Relaxed structures: Fm-3m NaCl(100) on F-43m CuBr(110)

3 cells of NaCl(100) on 2 of CuBr(110), with [011] along [1-10]; the film is strained by +1.3% and −4.5% in the plane and +0.8% along its normal. The learned potential PET-MAD placed the film on the substrate, for up to three pairs of terminations. DFT then relaxed up to 6 Å on each side of the interface, with the rest of the substrate held and the rest of the film rigid, and the same atoms of each slab alone.

The interface (24 Br, 21 Cl, 24 Cu and 21 Na atoms), relaxed in r2SCAN+rVV10:
90
Lattice="3.9765 0 0 0 11.2472 0 0 0 56" pbc="T T F"
Br 0.022 3.847 7.174
Br 0.022 9.471 7.174
Cu 2.013 3.304 8.439
Cu 2.013 8.927 8.439
Cu 0.018 5.019 9.217
Cu 0.018 10.642 9.217
Br 2.004 1.003 9.319
Br 2.004 6.626 9.319
Cu 1.993 2.685 10.999
Cu 1.993 8.309 10.999
Br 0.005 4.041 11.421
Br 0.005 9.665 11.421
Cu 0 0 13.252
Br 1.988 1.406 13.252
Cu 0 5.624 13.252
Br 1.988 7.029 13.252
Cu 1.988 2.812 15.24
Br 0 4.218 15.24
Cu 1.988 8.435 15.24
Br 0 9.841 15.24
Cu 0 0 17.229
Br 1.988 1.406 17.229
Cu 0 5.624 17.229
Br 1.988 7.029 17.229
Cu 1.988 2.812 19.217
Br 0 4.218 19.217
Cu 1.988 8.435 19.217
Br 0 9.841 19.217
Cu 0 0 21.205
Br 1.988 1.406 21.205
Cu 0 5.624 21.205
Br 1.988 7.029 21.205
Cu 1.988 2.812 23.193
Br 0 4.218 23.193
Cu 1.988 8.435 23.193
Br 0 9.841 23.193
Br 1.982 1.285 25.048
Br 1.974 6.915 25.116
Cu 3.962 5.512 25.303
Cu 3.974 11.161 25.386
Cu 1.928 2.468 27.154
Br 3.934 4.003 27.196
Cu 1.95 8.2 27.17
Br 3.943 9.618 27.21
Cu 3.972 0.759 27.856
Br 1.958 6.721 29.058
Br 1.984 1.18 29.177
Cu 3.947 5.32 29.312
Cl 3.951 4.469 31.484
Na 1.964 2.544 31.87
Na 1.962 6.443 31.935
Na 1.964 10.112 32.002
Cl 3.954 0.723 32.13
Cl 3.951 8.262 32.054
Cl 1.965 2.656 34.739
Cl 1.965 6.325 34.743
Na 3.953 0.732 34.802
Na 3.953 4.485 34.79
Na 3.953 8.251 34.768
Cl 1.965 10.108 34.853
Cl 3.954 0.736 37.585
Na 1.966 2.611 37.585
Cl 3.954 4.485 37.585
Na 1.966 6.36 37.585
Cl 3.954 8.234 37.585
Na 1.966 10.109 37.585
Na 3.954 0.736 40.382
Cl 1.966 2.611 40.382
Na 3.954 4.485 40.382
Cl 1.966 6.36 40.382
Na 3.954 8.234 40.382
Cl 1.966 10.109 40.382
Cl 3.954 0.736 43.18
Na 1.966 2.611 43.18
Cl 3.954 4.485 43.18
Na 1.966 6.36 43.18
Cl 3.954 8.234 43.18
Na 1.966 10.109 43.18
Na 3.963 0.742 45.994
Cl 1.969 2.612 45.964
Na 3.963 4.491 45.994
Cl 1.969 6.361 45.964
Na 3.963 8.24 45.994
Cl 1.969 10.11 45.964
Na 1.968 2.611 48.716
Na 1.968 6.36 48.716
Na 1.968 10.109 48.716
Cl 3.956 0.735 48.828
Cl 3.956 4.484 48.828
Cl 3.956 8.233 48.828

The strained slab of Fm-3m NaCl(100) alone (21 Cl and 21 Na atoms), relaxed in r2SCAN+rVV10:
42
Lattice="3.9765 0 0 0 11.2472 0 0 0 30.24" pbc="T T F"
Cl 3.959 0.722 6.678
Cl 3.958 4.471 6.683
Cl 3.958 8.219 6.678
Na 1.97 2.598 6.793
Na 1.97 6.345 6.793
Na 1.97 10.095 6.793
Na 3.956 0.724 9.496
Cl 1.968 2.597 9.536
Na 3.956 4.472 9.505
Cl 1.968 6.346 9.537
Na 3.956 8.221 9.498
Cl 1.968 10.095 9.534
Cl 3.956 0.724 12.319
Na 1.968 2.599 12.319
Cl 3.956 4.473 12.319
Na 1.968 6.348 12.319
Cl 3.956 8.222 12.319
Na 1.968 10.097 12.319
Na 3.956 0.724 15.116
Cl 1.968 2.599 15.116
Na 3.956 4.473 15.116
Cl 1.968 6.348 15.116
Na 3.956 8.222 15.116
Cl 1.968 10.097 15.116
Cl 3.956 0.724 17.914
Na 1.968 2.599 17.914
Cl 3.956 4.473 17.914
Na 1.968 6.348 17.914
Cl 3.956 8.222 17.914
Na 1.968 10.097 17.914
Na 3.965 0.73 20.728
Cl 1.971 2.6 20.698
Na 3.965 4.479 20.728
Cl 1.971 6.349 20.698
Na 3.965 8.228 20.728
Cl 1.971 10.098 20.698
Na 1.97 2.599 23.45
Na 1.97 6.348 23.45
Na 1.97 10.097 23.45
Cl 3.958 0.723 23.562
Cl 3.958 4.472 23.562
Cl 3.958 8.221 23.562
